Relaxed structures: P63/mmc Sr(0001) on P4/mbm Nb3Si2(111)

7 cells of Sr(0001) on 2 of Nb3Si2(111), with [1-100] along [01-1]; the film is strained by +3.1% and −1.9% in the plane and −0.2% along its normal. The learned potential PET-MAD placed the film on the substrate, for up to three pairs of terminations. DFT then relaxed up to 6 Å on each side of the interface, with the rest of the substrate held and the rest of the film rigid, and the same atoms of each slab alone.

The interface (Nb60Si40Sr28), relaxed in r2SCAN+rVV10:
128
Lattice="7.5754 0 0 -3.2294 14.8026 0 0 0 40.32" pbc="T T F"
Si -0.388 3.362 7.062
Si -2.003 10.764 7.062
Nb 1.669 1.712 7.19
Nb 0.055 9.114 7.19
Nb 6.538 0.954 7.992
Nb 1.825 4.508 7.995
Nb 4.923 8.355 7.992
Nb 0.211 11.909 7.995
Nb 4.722 3.231 8.055
Nb -0.783 5.797 8.052
Nb 3.107 10.633 8.055
Nb -2.398 13.199 8.052
Si 4.126 5.828 8.243
Si 2.512 13.23 8.243
Nb 3.741 0.043 8.912
Nb 2.126 7.444 8.912
Si 1.152 0.583 9.357
Si 2.656 2.451 9.362
Si -0.463 7.984 9.357
Si 1.041 9.852 9.362
Nb 0.062 3.003 9.76
Nb -1.553 10.405 9.76
Si 5.584 4.654 10.011
Si 3.969 12.055 10.011
Nb 4.877 2.175 10.694
Nb 3.024 4.622 10.708
Nb 0.28 5.873 10.694
Nb 5.069 7.163 10.706
Nb 3.263 9.577 10.694
Nb 1.409 12.024 10.708
Nb -1.335 13.274 10.694
Nb 3.454 14.564 10.706
Si 2.5 7.137 11.412
Si 0.886 14.539 11.412
Nb 2.094 1.362 11.708
Nb 0.479 8.763 11.708
Si 7.088 1.907 12.127
Si 1.013 3.77 12.127
Si 5.473 9.308 12.127
Si -0.602 11.171 12.127
Nb 5.994 4.324 12.564
Nb 4.379 11.726 12.564
Si 3.988 5.94 12.839
Si 2.373 13.341 12.839
Nb 5.06 1.07 13.531
Nb 3.229 3.5 13.531
Nb 1.399 5.93 13.531
Nb -1.366 7.201 13.531
Nb 3.446 8.472 13.531
Nb 1.615 10.901 13.531
Nb -0.216 13.331 13.531
Nb -2.98 14.602 13.531
Si 2.471 1.06 14.223
Si 0.856 8.462 14.223
Nb 0.465 2.676 14.498
Nb -1.149 10.077 14.498
Si 5.451 3.209 14.939
Si -0.607 5.092 14.939
Si 3.837 10.61 14.939
Si -2.222 12.493 14.939
Nb 4.379 5.622 15.381
Nb 2.756 13.021 15.36
Si 0.744 14.652 15.641
Si 2.366 7.244 15.67
Nb 3.454 2.379 16.348
Nb 1.834 9.769 16.345
Nb -1.841 14.639 16.33
Nb 6.225 1.112 16.359
Nb 1.608 4.797 16.383
Nb -0.21 7.235 16.354
Nb 4.598 8.503 16.372
Nb -0.012 12.199 16.358
Si -0.739 9.749 17.044
Si 0.902 2.348 17.061
Nb 6.438 3.995 17.302
Nb 4.787 11.369 17.277
Si 3.846 4.526 17.749
Si 2.214 11.927 17.71
Si 3.707 13.779 17.716
Si 5.358 6.386 17.752
Nb 1.096 14.391 18.138
Nb 2.715 6.971 18.209
Si 0.72 8.571 18.666
Si 2.33 1.158 18.809
Nb 7.253 1.142 19.026
Nb 0.187 11.157 19.045
Nb 4.618 2.393 19.096
Nb 1.804 3.752 19.102
Nb 5.666 8.563 19.07
Nb 2.994 9.856 19.132
Nb -1.651 13.473 19.057
Nb 0.005 6.065 19.187
Si -0.764 3.619 19.942
Si -2.336 11.088 19.856
Nb 4.778 5.332 20
Nb 3.086 12.71 19.981
Si 0.452 13.332 20.465
Si 5.303 0.306 20.607
Si 3.691 7.816 20.603
Si 2.227 5.875 20.662
Sr 0.719 8.623 21.782
Sr 0.78 0.01 22.141
Sr 4.181 2.656 22.419
Sr 4.485 10.363 22.648
Sr 0.292 4.568 22.713
Sr 1.408 12.961 23.218
Sr 4.176 6.475 23.286
Sr 1.889 2.085 26.161
Sr -1.591 12.668 26.277
Sr -1.609 8.464 26.383
Sr 2.194 10.428 26.383
Sr 5.627 0.075 26.496
Sr 5.682 4.199 26.47
Sr 1.914 6.265 26.522
Sr 0.454 0.094 29.953
Sr 4.322 2.209 29.953
Sr 0.614 4.324 29.953
Sr 4.481 6.438 29.953
Sr 0.773 8.553 29.953
Sr 4.641 10.668 29.953
Sr 0.933 12.782 29.953
Sr 5.588 0.011 33.381
Sr 1.88 2.126 33.381
Sr 5.747 4.241 33.381
Sr 2.039 6.355 33.381
Sr -1.669 8.47 33.381
Sr 2.199 10.585 33.381
Sr -1.509 12.699 33.381

The strained slab of P63/mmc Sr(0001) alone (Sr28), relaxed in r2SCAN+rVV10:
28
Lattice="7.5754 0 0 -3.2294 14.8026 0 0 0 24" pbc="T T F"
Sr 0.495 0.027 6.817
Sr 4.362 2.148 6.821
Sr 0.649 4.254 6.81
Sr 4.515 6.374 6.814
Sr 0.809 8.483 6.813
Sr 4.685 10.603 6.809
Sr 0.979 12.722 6.832
Sr 1.905 2.033 10.248
Sr 2.063 6.26 10.246
Sr -1.647 8.383 10.247
Sr 2.217 10.492 10.248
Sr 5.773 4.153 10.252
Sr -1.485 12.61 10.252
Sr 2.387 14.728 10.256
Sr 0.438 0.122 13.762
Sr 4.305 2.237 13.762
Sr 0.598 4.351 13.762
Sr 4.465 6.466 13.762
Sr 0.757 8.581 13.762
Sr 4.624 10.695 13.762
Sr 0.917 12.81 13.762
Sr 5.571 0.039 17.191
Sr 1.863 2.154 17.191
Sr 5.731 4.268 17.191
Sr 2.023 6.383 17.191
Sr -1.685 8.498 17.191
Sr 2.183 10.612 17.191
Sr -1.526 12.727 17.191

The interface (Nb60Si40Sr28), relaxed in r2SCAN+rVV10:
128
Lattice="7.5754 0 0 -3.2294 14.8026 0 0 0 40.32" pbc="T T F"
Nb 3.72 0.053 7.152
Nb 2.106 7.454 7.152
Si 1.162 0.592 7.285
Si 2.646 2.441 7.29
Si -0.453 7.993 7.285
Si 1.031 9.842 7.29
Nb 0.099 2.967 7.947
Si 5.621 4.623 7.943
Nb -1.516 10.368 7.947
Si 4.006 12.025 7.943
Nb 4.854 2.162 8.704
Nb 0.288 5.899 8.704
Nb 3.239 9.564 8.704
Nb -1.327 13.301 8.704
Nb 3.08 4.559 8.815
Nb 5.145 7.121 8.813
Nb 1.466 11.96 8.815
Nb 3.53 14.523 8.813
Si 2.535 7.109 9.506
Si 0.921 14.51 9.506
Nb 2.11 1.347 9.766
Nb 0.495 8.748 9.766
Si 7.086 1.897 10.176
Si 1.023 3.773 10.174
Si 5.471 9.298 10.176
Si -0.592 11.174 10.174
Nb 6.02 4.306 10.612
Nb 4.405 11.707 10.612
Si 4.027 5.907 10.879
Si 2.413 13.308 10.879
Nb 3.256 3.473 11.536
Nb -1.335 7.18 11.538
Nb 1.642 10.875 11.536
Nb -2.949 14.581 11.538
Nb 5.087 1.049 11.584
Nb 1.425 5.907 11.584
Nb 3.473 8.45 11.584
Nb -0.19 13.308 11.584
Si 2.489 1.046 12.284
Si 0.874 8.447 12.284
Nb 0.465 2.676 12.541
Nb -1.149 10.077 12.541
Si 5.451 3.209 12.982
Si -0.607 5.092 12.982
Si 3.837 10.61 12.982
Si -2.222 12.493 12.982
Nb 4.379 5.625 13.424
Nb 2.764 13.026 13.424
Si 2.373 7.24 13.699
Si 0.758 14.642 13.699
Nb 6.21 1.1 14.391
Nb 3.446 2.371 14.391
Nb 1.615 4.801 14.391
Nb -0.216 7.23 14.391
Nb 4.595 8.501 14.391
Nb 1.831 9.772 14.391
Nb 0 12.202 14.391
Nb -1.831 14.632 14.391
Si 0.856 2.361 15.082
Si -0.758 9.762 15.082
Nb 6.419 3.983 15.347
Nb 4.806 11.388 15.349
Si 3.838 4.511 15.797
Si 5.342 6.392 15.793
Si 2.228 11.916 15.808
Si 3.738 13.794 15.803
Nb 2.757 6.918 16.237
Nb 1.164 14.328 16.234
Si 2.369 1.143 16.479
Si 0.741 8.548 16.49
Nb -0.214 1.117 17.195
Nb 4.604 2.381 17.217
Nb 1.856 3.684 17.194
Nb 0.028 6.099 17.213
Nb -1.85 8.506 17.192
Nb 2.982 9.779 17.223
Nb 0.251 11.091 17.202
Nb -1.577 13.496 17.223
Si -0.721 3.643 17.855
Si -2.325 11.011 17.868
Nb 4.788 5.284 18.15
Nb 3.21 12.703 18.176
Si 5.342 0.292 18.72
Si 2.23 5.828 18.722
Si 3.685 7.686 18.73
Si 0.645 13.256 18.721
Nb 2.693 0.887 18.945
Nb 1.059 8.294 18.963
Si 0.743 2.456 19.5
Nb -1.537 7.332 19.797
Si -0.876 9.863 19.759
Nb -1.478 12.424 19.805
Nb 5.728 2.522 19.866
Nb 3.082 3.634 19.927
Nb 0.148 4.965 19.866
Nb 4.093 9.912 19.874
Nb 1.428 11.065 19.886
Nb -3.147 14.728 19.927
Si 5.248 5.01 20.741
Si 3.61 12.334 20.794
Sr 2.729 6.7 21.691
Sr 1.311 14.327 21.747
Sr 1.224 2.041 22.488
Sr -1.124 7.51 22.87
Sr -1.696 11.745 22.912
Sr 2.222 10.381 23.042
Sr 5.071 3.329 23.206
Sr 4.282 14.66 26.039
Sr 0.253 4.195 26.276
Sr 4.078 6.227 26.298
Sr 0.557 12.585 26.392
Sr 0.462 8.415 26.506
Sr 3.777 1.883 26.588
Sr 4.357 10.387 26.564
Sr 1.46 1.864 29.961
Sr 5.327 3.978 29.961
Sr 1.619 6.093 29.961
Sr 5.487 8.208 29.961
Sr 1.779 10.322 29.961
Sr -1.929 12.437 29.961
Sr 1.938 14.552 29.961
Sr 3.902 1.947 33.39
Sr 0.194 4.061 33.39
Sr 4.061 6.176 33.39
Sr 0.353 8.291 33.39
Sr 4.221 10.406 33.39
Sr 0.513 12.52 33.39
Sr 4.38 14.635 33.39

The interface (Nb60Si40Sr28), relaxed in r2SCAN+rVV10:
128
Lattice="7.5754 0 0 -3.2294 14.8026 0 0 0 40.32" pbc="T T F"
Si 1.17 0.606 7.095
Si 2.639 2.435 7.101
Si -0.445 8.008 7.095
Si 1.024 9.836 7.101
Nb 0.12 2.951 7.704
Si 5.614 4.63 7.695
Nb -1.495 10.352 7.704
Si 3.999 12.031 7.695
Nb 4.874 2.226 8.49
Nb 0.231 5.867 8.488
Nb 3.259 9.628 8.49
Nb -1.383 13.268 8.488
Nb 3.072 4.527 8.57
Nb 5.179 7.138 8.566
Nb 1.458 11.928 8.57
Nb 3.564 14.539 8.566
Si 2.526 7.118 8.86
Si 0.911 14.519 8.86
Nb 2.152 1.315 9.524
Nb 0.537 8.717 9.524
Si 7.088 1.895 9.933
Si 1.025 3.772 9.932
Si 5.474 9.297 9.933
Si -0.59 11.173 9.932
Nb 6.012 4.314 10.361
Nb 4.397 11.715 10.361
Si 3.974 5.95 10.582
Si 2.36 13.351 10.582
Nb 5.063 1.049 11.302
Nb 3.253 3.485 11.292
Nb 1.42 5.931 11.303
Nb -1.346 7.18 11.293
Nb 3.448 8.451 11.302
Nb 1.639 10.887 11.292
Nb -0.194 13.332 11.303
Nb -2.961 14.582 11.293
Si 2.495 1.041 12.024
Si 0.88 8.442 12.024
Nb 0.472 2.67 12.289
Nb -1.143 10.071 12.289
Si 5.451 3.209 12.713
Si -0.607 5.092 12.713
Si 3.837 10.61 12.713
Si -2.222 12.493 12.713
Nb 4.379 5.625 13.154
Nb 2.764 13.026 13.154
Si 2.373 7.24 13.43
Si 0.758 14.642 13.43
Nb 6.21 1.1 14.122
Nb 3.446 2.371 14.122
Nb 1.615 4.801 14.122
Nb -0.216 7.23 14.122
Nb 4.595 8.501 14.122
Nb 1.831 9.772 14.122
Nb 0 12.202 14.122
Nb -1.831 14.632 14.122
Si 0.856 2.361 14.813
Si -0.758 9.762 14.813
Nb 6.426 3.976 15.089
Nb 4.811 11.377 15.089
Si 3.842 4.529 15.526
Si 5.351 6.399 15.538
Si 2.218 11.909 15.539
Si 3.725 13.785 15.527
Nb 2.764 6.938 15.962
Nb 1.134 14.317 15.95
Si 2.357 1.155 16.253
Si 0.733 8.559 16.256
Nb -0.211 1.119 16.911
Nb 4.596 2.422 16.938
Nb 1.852 3.68 16.917
Nb 0.217 11.085 16.948
Nb -1.621 13.502 16.948
Nb 0.001 6.112 16.967
Nb -1.836 8.529 16.958
Nb 2.961 9.804 16.985
Si -0.692 3.638 17.61
Si -2.343 11.036 17.646
Nb 4.82 5.293 17.894
Nb 3.175 12.692 17.905
Si 5.306 0.321 18.27
Si 2.227 5.822 18.314
Si 0.592 13.239 18.338
Si 3.717 7.696 18.36
Nb 1.098 8.266 18.75
Nb 2.719 0.856 18.762
Si -0.887 9.864 19.446
Si 0.778 2.478 19.49
Nb 5.719 2.485 19.539
Nb 0.156 5.07 19.59
Nb 3.983 9.908 19.61
Nb -1.481 12.477 19.601
Nb 4.279 14.783 19.596
Nb 3.09 3.698 19.706
Nb 5.924 7.345 19.759
Nb 1.381 11.181 19.759
Nb 3.242 6.441 20.527
Nb 1.588 14.097 20.512
Si 5.311 4.861 20.561
Si 3.644 12.398 20.578
Sr 1.528 8.498 22.34
Sr -1.764 14.722 22.432
Sr -1.947 10.512 22.499
Sr 5.124 2.145 22.748
Sr 1.262 4.217 22.685
Sr 5.309 6.48 23.194
Sr 1.868 12.435 23.195
Sr 2.677 1.985 26.309
Sr 2.78 6.187 26.35
Sr -0.733 8.431 26.402
Sr 3.114 10.37 26.416
Sr -0.734 12.577 26.381
Sr 3.215 14.724 26.356
Sr 6.551 4.12 26.471
Sr 1.317 0.004 29.94
Sr 5.185 2.118 29.94
Sr 1.477 4.233 29.94
Sr 5.344 6.348 29.94
Sr 1.636 8.462 29.94
Sr -2.072 10.577 29.94
Sr 1.796 12.692 29.94
Sr 2.743 2.035 33.369
Sr 6.61 4.15 33.369
Sr 2.902 6.265 33.369
Sr -0.806 8.379 33.369
Sr 3.062 10.494 33.369
Sr -0.646 12.608 33.369
Sr 3.221 14.723 33.369
